Relaxed structures from a DFT study of these cases:
- an O vacancy near the interface of amorphous SiO2 on amorphous InGaZnO4 (model 2)
- an O vacancy with added H near the interface of amorphous SiO2 on amorphous InGaZnO4 (model 2)

They can include metastable forms and reference structures, such as a clean host or a free molecule. Learned potentials proposed many of the starting structures, and made any amorphous part.

A periodic cell (Ga20HIn20O149Si35Zn20, charge +1), relaxed in r2SCAN:
245
Lattice="11 0 0 0 11 0 0 0 26.7144" pbc="T T T"
O 7.018 1.431 0.132
In 8.416 5.784 0.11
In 0.021 8.989 0.068
O 3.527 9.022 0.135
Zn 9.056 1.115 0.229
O 7.271 3.927 0.533
Zn 10.743 3.487 0.606
O 6.703 6.894 0.757
O 6.801 9.464 0.926
Zn 5.921 0.171 0.972
O 9.766 10.497 0.998
Ga 2.568 10.479 1.1
Zn 2.695 7.52 1.237
O 9.749 7.747 1.287
Zn 2.378 2.506 1.712
O 3.971 6.2 1.736
O 9.577 2.368 1.811
O 1.486 9.125 1.834
O 4.262 10.992 1.796
O 1.042 4.028 2.016
O 9.091 5.283 2.113
O 1.652 0.802 2.162
In 8.5 9.165 2.255
Zn 10.588 0.66 2.443
Zn 10.72 6.516 2.373
In 7.903 3.387 2.567
In 5.738 6.615 2.622
O 3.532 3.259 2.999
O 1.497 6.779 2.976
In 2.841 5.184 3.205
O 6.627 1.92 3.334
O 7.489 7.577 3.476
Ga 4.592 10.187 3.451
O 8.96 10.731 3.546
O 6.762 5.004 3.66
Ga 1.688 8.526 3.654
In 0.051 3.512 3.76
O 3.588 8.673 3.755
O 6.381 10.104 3.808
Ga 8.509 5.92 3.854
Zn 4.844 2.311 4.003
Zn 1.941 0.746 4.251
O 0.177 1.55 4.262
Ga 7.388 0.595 4.409
O 9.153 3.999 4.406
O 3.885 0.547 4.485
O 4.445 6.169 4.487
O 10.077 6.683 4.456
O 0.967 9.922 4.655
O 1.545 4.547 5.078
Zn 6.91 8.607 5.147
Zn 10.111 10.995 5.148
Ga 5.761 5.054 5.346
Ga 3.757 7.618 5.535
O 8.647 1.254 5.64
O 4.607 3.537 5.609
O 1.842 7.686 5.601
Ga 2.784 3.493 6.078
In 0.288 6.247 6.108
O 6.691 6.674 6.149
O 5.058 8.912 6.051
O 8.329 9.498 6.149
O 6.18 0.898 6.234
O 2.373 1.68 6.272
In 9.039 3.152 6.395
O 7.067 4.164 6.447
Ga 1.135 9.381 6.503
In 4.32 10.988 6.499
O 10.981 10.849 6.941
O 9.589 5.208 7.114
O 4.016 6.588 7.169
Zn 7.85 0.3 7.269
Zn 6.144 2.614 7.27
Ga 7.782 5.738 7.328
O 2.724 9.814 7.313
Ga 0.886 1.375 7.387
O 10.882 2.907 7.421
O 10.929 8.227 7.522
Zn 5.637 7.65 7.556
Ga 9.131 8.798 7.604
O 2.816 3.949 7.851
O 8.033 2.173 8.117
O 1.106 6.014 8.219
Ga 2.966 5.739 8.377
O 8.368 7.312 8.379
O 4.49 0.533 8.6
Zn 10.943 4.447 8.603
Zn 3.362 2.328 8.798
O 8.4 10.064 8.819
O 5.446 3.005 9.033
O 1.66 1.277 9.066
O 7.031 5.369 9.071
O 5.495 8.607 9.147
In 3.653 9.625 9.181
Ga 0.661 7.667 9.31
O 2.581 7.75 9.68
Ga 8.577 2.596 9.794
Ga 5.59 4.603 9.922
Ga 8.641 6.123 9.855
O 3.861 5.421 10.029
O 9.375 4.311 10.079
O 0.378 9.383 10.149
Zn 9.838 10.553 10.062
O 9.99 1.476 10.153
In 7.118 9.018 10.328
Ga 0.724 2.044 10.417
O 10.451 6.659 10.399
In 5.268 1.302 10.482
O 1.083 3.867 10.688
O 3.598 2.526 10.773
O 7.371 2.12 11.131
O 3.555 10.522 11.083
O 7.899 7.16 11.215
Ga 3.449 7.199 11.29
Ga 2.887 4.103 11.369
O 6.135 10.607 11.394
Zn 10.649 4.872 11.62
O 8.778 9.729 11.62
In 1.591 10.213 11.64
O 5.83 4.757 11.76
O 0.925 1.193 12.028
O 5.082 7.835 12.01
O 2.624 5.829 12.267
In 9.729 7.869 12.374
In 7.673 0.409 12.532
O 2.457 8.406 12.481
Zn 6.936 3.428 12.62
In 6.621 6.462 12.761
In 4.321 9.674 12.917
O 2.861 3.478 13.17
Zn 1.152 7.016 13.185
H 10.406 10.502 13.176
O 0.099 9.787 13.255
O 10.475 3.861 13.434
O 6.252 1.866 13.479
O 8.069 4.816 13.455
In 1.108 2.417 13.631
O 9.254 0.685 13.803
O 8.097 7.613 13.867
O 2.47 10.738 13.857
In 3.44 5.134 14.187
O 5.591 10.563 14.277
O 5.282 6.193 14.44
Si 9.224 4.25 14.469
Si 1.175 10.146 14.553
Si 5.604 1.106 14.77
O 2.063 6.441 15.046
O 4.142 1.67 15.183
Si 9.565 0.061 15.268
O 8.508 3.026 15.264
O 8.854 9.62 15.303
O 0.203 0.143 15.366
Si 8.1 8.207 15.376
O 1.638 2.718 15.523
O 3.947 8.225 15.465
O 1.35 8.845 15.463
O 9.781 5.193 15.683
Si 5.244 7.263 15.696
O 6.533 8.191 15.822
Si 2.439 7.756 15.931
O 6.575 1.4 16.046
Si 3.118 2.536 16.065
O 3.838 4.083 16.135
Si 8.008 2.034 16.45
O 8.891 7.419 16.524
O 9.081 0.848 16.563
O 4.977 6.325 16.984
Si 9.357 5.979 17.054
Si 4.597 4.817 17.419
O 2.448 7.641 17.527
O 3.016 1.993 17.559
O 5.897 3.985 17.796
O 8.13 5.289 17.849
O 8.053 2.679 17.919
O 10.533 6.194 18.139
O 0.68 0.832 18.405
Si 7.366 4.016 18.48
O 3.61 4.817 18.668
Si 1.958 1.814 18.759
Si 2.532 7.965 19.12
O 1.366 3.227 19.264
O 9.857 9.803 19.266
O 2.944 9.497 19.406
Si 10.823 0.094 19.58
Si 10.829 6.568 19.702
O 1.112 7.542 19.738
O 2.89 1.116 19.888
O 3.632 7.08 19.886
O 7.315 4.005 20.085
Si 3.755 5.499 20.144
O 9.883 1.164 20.374
O 9.671 7.45 20.427
O 0.073 5.168 20.496
Si 2.555 10.652 20.488
Si 9.282 9.013 20.611
O 0.958 10.579 20.632
Si 1.221 4.027 20.666
O 5.194 5.305 20.787
O 2.595 4.819 21.028
O 7.694 9.068 20.98
Si 6.452 4.501 21.376
Si 9.382 0.605 21.822
O 0.977 2.895 21.796
O 9.825 9.996 21.843
O 7.761 0.548 21.939
O 3.224 10.534 21.924
O 5.866 3.252 22.22
O 7.323 5.484 22.281
O 5.652 9.859 22.338
Si 7.24 10.014 22.25
O 10.046 1.524 22.966
Si 4.4 10.613 23.008
Si 0.471 2.27 23.194
O 4.893 1.1 23.39
O 9.613 4.974 23.422
O 8.817 7.395 23.386
Si 8.255 5.873 23.542
Si 5.325 2.633 23.598
O 7.853 9.727 23.733
O 1.401 1.215 24.027
O 3.971 3.363 24.177
O 0.482 3.475 24.255
O 0.941 5.999 24.293
O 3.86 9.896 24.344
Si 8.876 8.655 24.403
Si 10.777 4.888 24.515
O 6.485 2.826 24.731
O 3.23 7.327 24.799
O 10.319 9.15 24.855
O 7.558 5.631 24.951
Si 2.071 6.355 25.394
O 5.59 8.335 25.449
Si 4.002 8.65 25.355
Si 1.23 1.245 25.655
Si 3.487 3.509 25.712
O 8.164 8.175 25.813
O 2.771 4.942 25.92
O 10.241 4.899 26.069
O 10.81 1.805 26.205
O 2.408 2.341 26.255
O 1.554 10.785 26.266
Si 6.4 2.896 26.353
O 1.327 7.125 26.609
Si 6.733 8.239 26.558
O 4.791 3.159 26.66

A periodic cell (Ga20HIn20O149Si35Zn20, charge +3), relaxed in HSE06:
245
Lattice="11 0 0 0 11 0 0 0 26.7144" pbc="T T T"
In 10.923 9.199 0.028
O 1.29 6.93 0.052
O 3.602 9.188 0.08
Zn 8.938 1.218 0.194
O 6.931 1.38 0.206
Zn 10.707 3.491 0.5
O 7.196 3.867 0.511
O 6.649 6.849 0.659
O 6.813 9.43 0.838
Zn 5.825 0.04 0.942
O 9.683 10.647 0.978
Zn 2.776 7.72 1.09
Ga 2.538 10.585 1.056
O 9.895 7.983 1.362
Zn 10.97 6.404 1.63
Zn 2.403 2.612 1.659
O 3.88 6.357 1.71
O 1.529 9.16 1.746
O 4.175 0.109 1.823
O 9.547 2.506 1.823
O 1.001 4.178 1.866
O 9.069 5.451 1.933
O 1.576 0.912 2.072
In 8.519 9.29 2.218
Zn 10.471 0.775 2.434
In 5.69 6.737 2.525
In 7.889 3.567 2.602
O 3.483 3.42 2.967
In 2.802 5.335 3.168
O 1.213 6.776 3.196
O 7.361 7.818 3.299
O 6.565 2.226 3.463
Ga 1.569 8.588 3.547
Ga 4.483 10.391 3.516
O 8.877 10.885 3.531
In 0.039 3.53 3.567
O 6.803 5.232 3.583
Ga 8.517 6.233 3.588
O 3.458 8.862 3.763
O 6.281 10.368 3.767
Zn 1.849 0.714 4.067
Zn 4.745 2.564 4.112
O 0.202 1.651 4.264
O 9.274 4.207 4.31
Ga 7.319 0.82 4.408
O 4.455 6.37 4.364
O 3.723 0.752 4.567
O 9.656 7.176 4.603
O 0.868 9.958 4.562
O 1.498 4.623 4.952
Zn 6.949 8.813 5.014
Zn 10.04 0.133 5.14
Ga 5.792 5.316 5.299
In 0.247 6.321 5.445
Ga 3.749 7.813 5.428
O 8.63 1.445 5.618
O 4.51 3.911 5.696
O 1.807 7.775 5.674
O 5.077 9.109 5.939
O 6.766 6.863 6.055
O 6.151 1.124 6.185
O 8.245 9.734 6.172
In 9.086 3.323 6.316
Ga 2.717 3.985 6.276
O 7.147 4.34 6.306
Ga 1.131 9.509 6.432
In 4.391 0.11 6.495
O 0.092 0.068 6.811
O 2.535 2.258 6.908
O 9.765 5.377 6.905
O 4.166 6.757 6.969
Zn 6.173 2.863 7.192
Ga 7.938 5.917 7.156
O 2.734 10.011 7.208
Zn 7.825 0.481 7.276
Zn 5.743 7.868 7.413
Ga 0.855 1.555 7.496
O 10.868 8.52 7.537
O 10.762 3.008 7.571
Ga 9.025 8.919 7.578
O 2.055 5.018 7.734
O 7.97 2.3 8.141
Zn 0.151 4.753 8.319
O 8.37 7.388 8.328
Ga 3.118 6.377 8.367
O 4.535 0.558 8.595
Zn 3.276 2.204 8.791
O 5.245 3.213 8.855
O 7.255 5.291 8.889
O 8.294 10.102 8.866
O 5.405 8.635 9.087
In 3.586 9.683 9.094
O 1.545 1.213 9.185
O 2.289 7.842 9.154
Ga 0.455 7.924 9.186
O 10.713 6.279 9.567
Ga 8.552 2.647 9.824
Ga 5.722 4.741 9.757
O 4.25 5.931 9.785
Ga 8.77 6.022 9.771
O 9.888 1.46 10.249
Zn 9.588 10.594 10.226
In 5.376 1.431 10.316
In 6.981 8.935 10.36
O 9.173 4.276 10.473
Ga 0.633 1.885 10.593
O 10.978 9.115 10.569
O 3.661 2.543 10.738
O 1.001 3.643 11.022
O 3.332 10.44 10.969
O 7.255 2.073 11.096
O 8.191 7.135 11.138
H 0.117 6.327 11.195
O 5.938 10.636 11.291
Ga 4.058 6.854 11.393
O 6.03 4.832 11.592
Ga 2.735 3.735 11.695
O 8.492 9.77 11.695
In 1.531 9.982 11.756
Zn 10.392 4.349 11.985
O 5.565 7.838 11.955
O 2.882 8.103 12.133
O 0.843 0.934 12.156
O 10.972 6.344 12.179
O 3.114 5.498 12.28
In 9.677 8.164 12.342
In 7.381 0.356 12.631
Zn 6.898 3.392 12.583
In 4.417 9.663 12.661
In 6.94 6.336 12.77
Zn 1.618 6.972 13.128
O 0.441 8.803 13.391
O 2.677 3.249 13.459
O 8.143 4.621 13.524
O 6.13 1.957 13.588
O 10.401 3.425 13.718
O 2.491 10.317 13.745
O 8.964 0.645 13.836
In 0.991 2.005 13.909
O 8.438 7.38 13.877
O 5.688 10.541 14.065
In 3.53 4.919 14.313
O 5.355 6.079 14.302
Si 1.215 9.739 14.53
Si 9.18 4.012 14.652
Si 5.607 1.004 14.804
O 0.193 10.947 14.924
O 2.206 6.433 14.994
Si 9.543 10.91 15.115
O 4.125 1.391 15.299
O 9.03 9.398 15.264
Si 8.259 8.003 15.378
O 8.331 2.94 15.485
O 4.099 8.091 15.523
Si 5.373 7.093 15.602
O 6.658 8.038 15.608
O 1.645 2.386 15.749
O 9.824 5.021 15.751
O 1.55 8.853 15.812
Si 2.608 7.658 16.031
O 6.62 1.071 16.067
Si 3.16 2.323 16.186
O 3.915 3.876 16.158
O 9.218 0.678 16.48
Si 8.016 1.751 16.532
O 8.851 7.196 16.613
O 5.196 6.086 16.851
Si 9.397 5.772 17.138
Si 4.715 4.652 17.421
O 2.67 7.374 17.592
O 3.172 1.907 17.716
O 5.957 3.77 17.851
O 8.255 4.954 17.916
O 8.015 2.304 18.035
O 10.578 6.084 18.176
O 0.741 0.755 18.389
Si 7.429 3.715 18.535
O 3.684 4.806 18.615
Si 2 1.731 18.811
Si 2.637 7.851 19.151
O 9.838 9.75 19.221
O 1.399 3.155 19.263
O 3.027 9.4 19.36
Si 10.855 10.997 19.534
Si 10.898 6.515 19.716
O 1.176 7.486 19.693
O 2.861 1.022 19.98
O 3.688 6.995 20.006
O 7.39 3.745 20.132
Si 3.834 5.404 20.126
O 9.963 1.096 20.34
O 9.744 7.408 20.425
O 0.171 5.137 20.53
O 0.967 10.381 20.547
Si 2.56 10.513 20.457
Si 9.308 8.959 20.578
Si 1.287 3.968 20.657
O 5.295 5.162 20.674
O 7.721 8.993 20.942
O 2.698 4.687 21.006
Si 6.526 4.394 21.337
Si 9.399 0.558 21.767
O 1 2.86 21.794
O 9.832 9.951 21.812
O 7.781 0.491 21.867
O 3.2 10.363 21.9
O 7.4 5.475 22.116
Si 7.259 9.963 22.183
O 5.923 3.241 22.281
O 5.671 9.819 22.26
O 10.019 1.507 22.916
Si 4.409 10.553 22.919
Si 0.434 2.255 23.159
O 4.862 1.055 23.28
O 8.85 7.366 23.336
O 9.624 4.963 23.353
Si 8.263 5.854 23.413
Si 5.312 2.56 23.58
O 7.834 9.677 23.688
O 1.343 1.196 24.009
O 3.954 3.283 24.154
O 0.447 3.46 24.235
O 0.926 5.994 24.34
Si 8.871 8.622 24.345
O 3.882 9.873 24.279
Si 10.755 4.883 24.465
O 6.425 2.694 24.769
O 7.468 5.568 24.762
O 10.292 9.162 24.819
O 3.14 7.357 24.941
Si 4.015 8.674 25.315
O 5.581 8.292 25.395
Si 2.041 6.289 25.464
Si 1.153 1.26 25.618
Si 3.456 3.447 25.667
O 8.177 8.085 25.757
O 2.787 4.89 25.894
O 10.162 4.917 26.005
O 10.733 1.813 26.17
O 2.344 2.323 26.227
O 1.466 10.799 26.247
Si 6.311 2.807 26.377
Si 6.742 8.204 26.482
In 8.228 5.638 26.636
O 4.713 3.091 26.668

A periodic cell (Ga20HIn20O149Si35Zn20, net moment 1 μB), relaxed in HSE06:
245
Lattice="11 0 0 0 11 0 0 0 26.7144" pbc="T T T"
O 6.953 1.388 0.107
In 8.35 5.688 0.058
In 0 9.021 0.072
O 3.525 9.053 0.117
Zn 9.016 1.122 0.197
O 7.232 3.883 0.514
Zn 10.706 3.49 0.615
O 6.723 6.865 0.732
Zn 5.881 0.099 0.944
O 6.815 9.431 0.913
O 9.75 10.53 0.98
Ga 2.545 10.522 1.097
Zn 2.682 7.566 1.23
O 9.78 7.825 1.328
O 9.493 2.369 1.737
Zn 2.335 2.572 1.734
O 3.984 6.267 1.726
O 4.232 0.001 1.797
O 1.464 9.169 1.806
O 0.976 4.059 2.024
O 1.63 0.852 2.141
O 9.046 5.31 2.058
Zn 10.72 6.515 2.339
In 8.516 9.206 2.263
Zn 10.546 0.735 2.429
In 7.9 3.413 2.581
In 5.75 6.66 2.601
O 3.521 3.349 2.971
O 1.502 6.827 2.951
In 2.871 5.268 3.214
O 6.6 2.003 3.366
O 7.477 7.633 3.462
Ga 4.55 10.255 3.482
O 8.921 10.793 3.53
Ga 1.618 8.583 3.636
O 6.756 5.066 3.651
O 3.511 8.76 3.748
In 0.088 3.604 3.837
Ga 8.498 5.964 3.807
O 6.343 10.175 3.792
Zn 4.807 2.4 4.013
Zn 1.897 0.789 4.238
O 0.152 1.622 4.232
Ga 7.356 0.653 4.401
O 9.145 4.027 4.365
O 4.452 6.266 4.448
O 10.077 6.685 4.406
O 3.84 0.63 4.487
O 0.903 9.988 4.632
Zn 10.077 0.071 5.146
O 1.557 4.634 5.095
Zn 6.887 8.675 5.139
Ga 5.752 5.151 5.339
Ga 3.701 7.721 5.469
O 8.604 1.308 5.644
O 4.584 3.649 5.61
O 1.762 7.774 5.576
O 5.011 9.011 5.991
Ga 2.782 3.605 6.138
In 0.263 6.299 6.094
O 8.322 9.54 6.142
O 6.143 0.969 6.242
O 6.649 6.739 6.185
O 2.368 1.797 6.316
In 9.002 3.207 6.374
O 7.064 4.239 6.413
In 4.28 0.088 6.506
Ga 1.091 9.456 6.494
O 10.976 10.946 6.932
O 9.577 5.257 7.067
O 3.907 6.694 7.063
Zn 6.121 2.71 7.236
Zn 7.806 0.367 7.274
Ga 7.782 5.8 7.328
O 2.682 9.915 7.28
Ga 0.877 1.458 7.41
O 10.842 2.962 7.391
Zn 5.518 7.731 7.501
O 10.912 8.36 7.602
Ga 9.088 8.858 7.623
O 2.775 4.101 7.9
O 8.009 2.26 8.138
O 1.018 6.079 8.26
Ga 2.917 5.923 8.369
O 8.409 7.333 8.38
O 4.41 0.648 8.594
Zn 10.905 4.486 8.567
O 8.307 10.109 8.812
Zn 3.286 2.475 8.86
O 5.386 3.137 8.976
O 1.613 1.391 9.11
O 7.157 5.322 9.07
O 5.381 8.721 9.071
In 3.545 9.733 9.165
Ga 0.6 7.73 9.345
O 2.489 7.82 9.622
Ga 8.566 2.708 9.806
O 4.105 5.793 9.825
Ga 5.619 4.716 9.889
Ga 8.683 6.172 9.875
O 9.454 4.385 10.146
Zn 9.688 10.667 10.077
O 9.941 1.551 10.185
In 5.33 1.445 10.346
In 6.938 9.054 10.326
O 0.119 9.351 10.42
Ga 0.677 1.992 10.544
O 10.415 6.826 10.553
O 3.69 2.64 10.831
O 1.058 3.787 10.902
O 7.325 2.188 11.118
Ga 3.652 7.115 11.149
O 3.381 10.54 11.053
O 7.884 7.255 11.157
O 5.974 10.715 11.317
O 8.551 9.885 11.584
Ga 2.769 3.91 11.668
O 5.941 4.831 11.712
Zn 10.642 4.773 11.835
In 1.523 10.084 11.765
O 5.271 7.914 11.896
O 0.874 1.08 12.123
In 9.664 8.203 12.101
O 2.984 5.679 12.255
O 2.661 8.243 12.332
In 7.47 0.463 12.544
Zn 6.921 3.468 12.643
In 6.714 6.49 12.741
In 4.359 9.698 12.74
H 0.075 6.095 12.931
Zn 1.446 7.006 13.213
O 2.65 3.403 13.442
O 0.276 8.887 13.412
O 8.111 4.779 13.522
O 6.152 1.973 13.553
O 10.379 3.554 13.58
O 8.359 7.547 13.768
O 2.386 10.445 13.791
O 8.95 0.751 13.855
In 0.962 2.15 13.859
O 5.63 10.576 14.131
In 3.495 5.074 14.258
O 5.307 6.184 14.372
Si 1.113 9.804 14.52
Si 9.191 4.121 14.56
Si 5.6 1.065 14.78
O 0.138 0.025 14.975
Si 9.503 0.002 15.134
O 2.195 6.506 15.084
O 4.128 1.524 15.264
Si 8.242 8.089 15.294
O 8.934 9.522 15.316
O 8.343 3.042 15.418
O 4.077 8.213 15.597
O 1.619 2.475 15.718
O 9.867 5.05 15.729
Si 5.339 7.2 15.661
O 6.656 8.091 15.652
O 1.488 8.92 15.808
O 6.596 1.203 16.063
Si 3.138 2.428 16.143
Si 2.574 7.763 16.06
O 3.871 3.99 16.162
O 9.186 0.795 16.495
Si 8.003 1.886 16.488
O 8.909 7.261 16.491
O 5.146 6.202 16.919
Si 9.408 5.849 17.069
Si 4.667 4.745 17.422
O 2.627 7.491 17.632
O 3.151 1.969 17.673
O 5.925 3.882 17.854
O 8.223 5.096 17.869
O 8.009 2.459 17.992
O 10.559 6.152 18.157
O 0.756 0.783 18.408
Si 7.41 3.856 18.505
O 3.66 4.864 18.647
Si 2.018 1.771 18.796
Si 2.605 7.914 19.193
O 9.881 9.774 19.245
O 1.405 3.185 19.269
O 3.014 9.452 19.435
Si 10.87 0.043 19.56
Si 10.873 6.548 19.705
O 1.143 7.534 19.733
O 2.902 1.073 19.961
O 3.651 7.047 20.044
O 7.382 3.892 20.109
Si 3.813 5.456 20.157
O 9.945 1.129 20.345
O 9.713 7.43 20.424
O 0.155 5.159 20.502
Si 2.578 10.593 20.511
Si 9.31 8.99 20.591
O 0.983 10.49 20.61
Si 1.274 3.992 20.665
O 5.273 5.243 20.727
O 2.676 4.727 21.027
O 7.722 9.045 20.95
Si 6.508 4.448 21.36
Si 9.41 0.586 21.784
O 0.993 2.873 21.79
O 9.843 9.978 21.817
O 7.792 0.529 21.881
O 3.222 10.455 21.953
O 5.888 3.241 22.229
O 7.364 5.471 22.23
Si 7.27 10.003 22.213
O 5.681 9.867 22.297
O 10.047 1.517 22.929
Si 4.428 10.594 22.995
Si 0.466 2.266 23.182
O 4.884 1.097 23.34
O 9.628 4.989 23.399
O 8.816 7.396 23.36
Si 8.267 5.873 23.505
Si 5.315 2.621 23.588
O 7.873 9.725 23.698
O 1.386 1.217 24.018
O 3.962 3.352 24.154
O 0.47 3.48 24.226
O 0.944 5.998 24.285
O 3.93 9.9 24.35
Si 8.882 8.649 24.385
Si 10.778 4.893 24.503
O 6.462 2.795 24.727
O 3.223 7.351 24.777
O 10.317 9.141 24.849
O 7.539 5.617 24.89
Si 2.073 6.374 25.381
Si 4.013 8.649 25.357
O 5.59 8.299 25.462
Si 1.213 1.27 25.646
Si 3.47 3.516 25.685
O 8.166 8.16 25.782
O 2.791 4.964 25.883
O 10.217 4.899 26.041
O 10.79 1.822 26.174
O 2.377 2.377 26.227
Si 6.358 2.853 26.347
O 1.551 10.818 26.253
Si 6.753 8.213 26.547
O 4.759 3.149 26.635
O 1.33 7.14 26.588

A periodic cell (Ga20In20O150Si35Zn20), relaxed in r2SCAN:
245
Lattice="11 0 0 0 11 0 0 0 26.7144" pbc="T T T"
In 8.397 5.833 0.032
O 3.541 9.08 0.105
Zn 9.004 1.213 0.208
O 6.972 1.486 0.174
Zn 10.747 3.55 0.534
O 7.236 3.992 0.474
O 6.674 6.941 0.642
O 6.781 9.529 0.812
O 9.74 10.581 0.914
Zn 5.878 0.198 1.002
Ga 2.533 10.527 1.038
O 9.711 7.839 1.15
Zn 2.621 7.59 1.164
O 3.892 6.273 1.608
Zn 2.399 2.54 1.708
O 4.172 0.133 1.765
O 9.556 2.477 1.788
O 1.45 9.176 1.755
O 1.05 4.06 1.922
O 9.038 5.387 2.027
O 1.569 0.856 2.079
In 8.492 9.271 2.156
Zn 10.648 6.628 2.282
Zn 10.509 0.738 2.409
In 7.848 3.514 2.531
In 5.662 6.723 2.485
O 3.587 3.366 2.897
O 1.423 6.847 2.964
In 2.803 5.249 3.107
O 7.398 7.751 3.284
O 6.543 2.12 3.364
O 8.892 10.891 3.443
O 6.692 5.135 3.542
Ga 4.497 10.407 3.457
In 10.973 3.55 3.629
Ga 1.64 8.604 3.582
O 3.521 8.867 3.727
O 6.296 10.327 3.705
Ga 8.385 6.084 3.763
Zn 1.838 0.733 4.093
Zn 4.771 2.521 4.114
O 9.933 6.964 4.233
O 0.175 1.631 4.28
O 9.119 4.145 4.326
O 4.41 6.344 4.326
Ga 7.34 0.772 4.366
O 3.723 0.738 4.537
O 0.849 9.965 4.563
O 1.469 4.636 4.909
Zn 6.937 8.77 4.964
Zn 10.009 0.062 5.126
Ga 5.72 5.277 5.282
Ga 3.805 7.788 5.423
O 8.62 1.41 5.602
O 1.861 7.787 5.59
O 4.468 3.843 5.668
In 0.236 6.347 5.708
O 6.844 6.791 5.836
O 5.129 9.08 5.953
O 8.345 9.713 5.965
O 6.145 1.103 6.151
Ga 2.665 3.93 6.219
In 8.995 3.306 6.348
O 7.034 4.32 6.355
Ga 1.096 9.481 6.424
In 4.373 0.083 6.479
O 0.018 0.001 6.863
O 2.5 2.198 6.865
O 9.635 5.38 6.863
O 4.288 6.703 6.954
Zn 6.086 2.822 7.184
Ga 7.841 5.913 7.197
O 2.7 9.985 7.173
Zn 7.808 0.501 7.251
Zn 5.872 7.88 7.42
O 10.803 8.342 7.4
Ga 0.818 1.51 7.486
O 10.752 2.997 7.524
Ga 8.97 8.924 7.47
O 2.035 5.02 7.663
O 7.949 2.322 8.143
O 7.918 7.585 8.155
Zn 0.142 4.702 8.298
Ga 3.16 6.343 8.318
O 4.506 0.548 8.569
O 8.279 10.18 8.72
Zn 3.262 2.203 8.763
O 5.219 3.2 8.86
O 7.32 5.237 8.946
O 2.237 7.762 9.1
O 5.285 8.586 9.1
In 3.505 9.674 9.088
O 1.548 1.188 9.168
Ga 0.394 7.815 9.154
O 10.493 6.224 9.325
Ga 8.546 2.596 9.843
Ga 5.729 4.712 9.781
O 4.247 5.887 9.775
Ga 8.778 5.835 9.968
Zn 9.614 10.572 10.075
O 9.917 1.432 10.186
In 5.341 1.389 10.324
In 6.957 8.891 10.255
O 10.959 9.115 10.441
Ga 0.651 1.871 10.593
O 3.621 2.507 10.731
O 9.135 4.152 10.681
O 1.02 3.641 10.999
O 3.312 10.463 10.976
O 7.257 2.013 11.109
O 8.091 7.126 11.091
Ga 4.016 6.883 11.342
O 5.919 10.587 11.277
O 6.063 4.781 11.615
O 8.496 9.786 11.56
Ga 2.751 3.746 11.686
In 1.49 9.947 11.71
O 10.771 6.463 11.859
O 5.512 7.826 11.974
Zn 10.517 4.347 12.069
O 2.813 8.092 12.134
O 0.829 0.915 12.158
O 3.179 5.49 12.282
In 9.658 8.196 12.261
In 7.398 0.31 12.585
Zn 7.006 3.373 12.58
In 4.407 9.662 12.652
In 6.922 6.346 12.774
Zn 1.671 6.961 13.216
O 0.082 5.922 13.26
O 0.422 8.864 13.373
O 2.708 3.234 13.458
O 6.2 1.958 13.621
O 8.161 4.639 13.603
O 10.329 3.213 13.75
O 8.386 7.504 13.845
O 2.514 10.346 13.764
O 8.929 0.489 13.89
In 1.036 1.962 13.927
O 5.713 10.523 14.072
In 3.6 4.913 14.293
O 5.405 6.124 14.357
Si 1.232 9.743 14.519
Si 9.203 3.949 14.678
Si 5.655 0.984 14.805
O 0.23 10.956 14.985
O 2.348 6.397 15.128
Si 9.58 10.863 15.184
O 4.171 1.384 15.311
Si 8.294 7.993 15.392
O 8.275 2.949 15.549
O 9.154 9.34 15.478
Si 5.419 7.149 15.645
O 4.157 8.168 15.596
O 6.703 8.098 15.698
O 1.7 2.407 15.777
O 9.939 4.867 15.817
O 1.568 8.828 15.794
O 6.631 1.017 16.112
Si 2.671 7.684 16.076
Si 3.222 2.336 16.189
O 4.005 3.875 16.172
O 9.255 0.7 16.52
Si 8.014 1.731 16.567
O 8.832 7.039 16.55
O 5.243 6.133 16.902
Si 9.474 5.691 17.135
Si 4.76 4.687 17.432
O 3.231 1.922 17.733
O 2.71 7.467 17.658
O 5.997 3.824 17.927
O 8.381 4.884 18.003
O 7.984 2.252 18.093
O 10.639 6.13 18.164
O 0.774 0.772 18.372
Si 7.473 3.694 18.592
O 3.688 4.846 18.602
Si 2.027 1.763 18.795
O 1.405 3.19 19.23
Si 2.653 7.904 19.213
O 9.85 9.773 19.2
Si 10.864 0.028 19.509
O 3.065 9.445 19.459
Si 10.914 6.554 19.712
O 1.176 7.553 19.741
O 2.857 1.078 20.008
Si 3.852 5.42 20.12
O 3.68 7.014 20.069
O 7.44 3.75 20.197
O 9.964 1.133 20.302
O 9.725 7.431 20.402
O 0.202 5.173 20.528
Si 2.554 10.577 20.515
Si 1.303 3.982 20.642
O 5.337 5.194 20.625
Si 9.29 8.988 20.557
O 0.959 10.428 20.554
O 7.694 9.046 20.904
O 2.732 4.672 21
Si 6.529 4.418 21.36
Si 9.391 0.599 21.732
O 7.766 0.552 21.792
O 1.001 2.852 21.753
O 9.815 9.987 21.782
O 3.151 10.457 21.979
Si 7.223 10.034 22.14
O 5.853 3.264 22.25
O 7.347 5.492 22.206
O 5.629 9.908 22.237
O 10.019 1.531 22.888
Si 4.387 10.621 22.98
Si 0.446 2.269 23.144
O 4.852 1.118 23.338
O 9.627 5.024 23.334
O 8.806 7.442 23.292
Si 8.268 5.913 23.464
Si 5.286 2.638 23.602
O 7.819 9.77 23.631
O 1.359 1.22 23.991
O 3.934 3.378 24.158
O 0.456 3.494 24.18
O 0.948 6.022 24.21
Si 8.855 8.71 24.302
O 3.881 9.945 24.344
Si 10.776 4.92 24.438
O 6.44 2.808 24.737
O 10.295 9.224 24.741
O 3.211 7.372 24.761
O 7.565 5.665 24.865
Si 2.046 6.395 25.337
Si 3.998 8.681 25.326
O 5.577 8.347 25.36
Si 1.188 1.283 25.617
Si 3.442 3.542 25.688
O 8.147 8.232 25.707
O 2.728 4.978 25.871
O 10.231 4.944 25.984
O 10.77 1.855 26.154
O 2.371 2.366 26.21
O 1.513 10.813 26.208
Si 6.35 2.932 26.357
O 1.277 7.184 26.522
Si 6.725 8.292 26.464
O 4.742 3.209 26.642
In 10.98 9.07 26.677
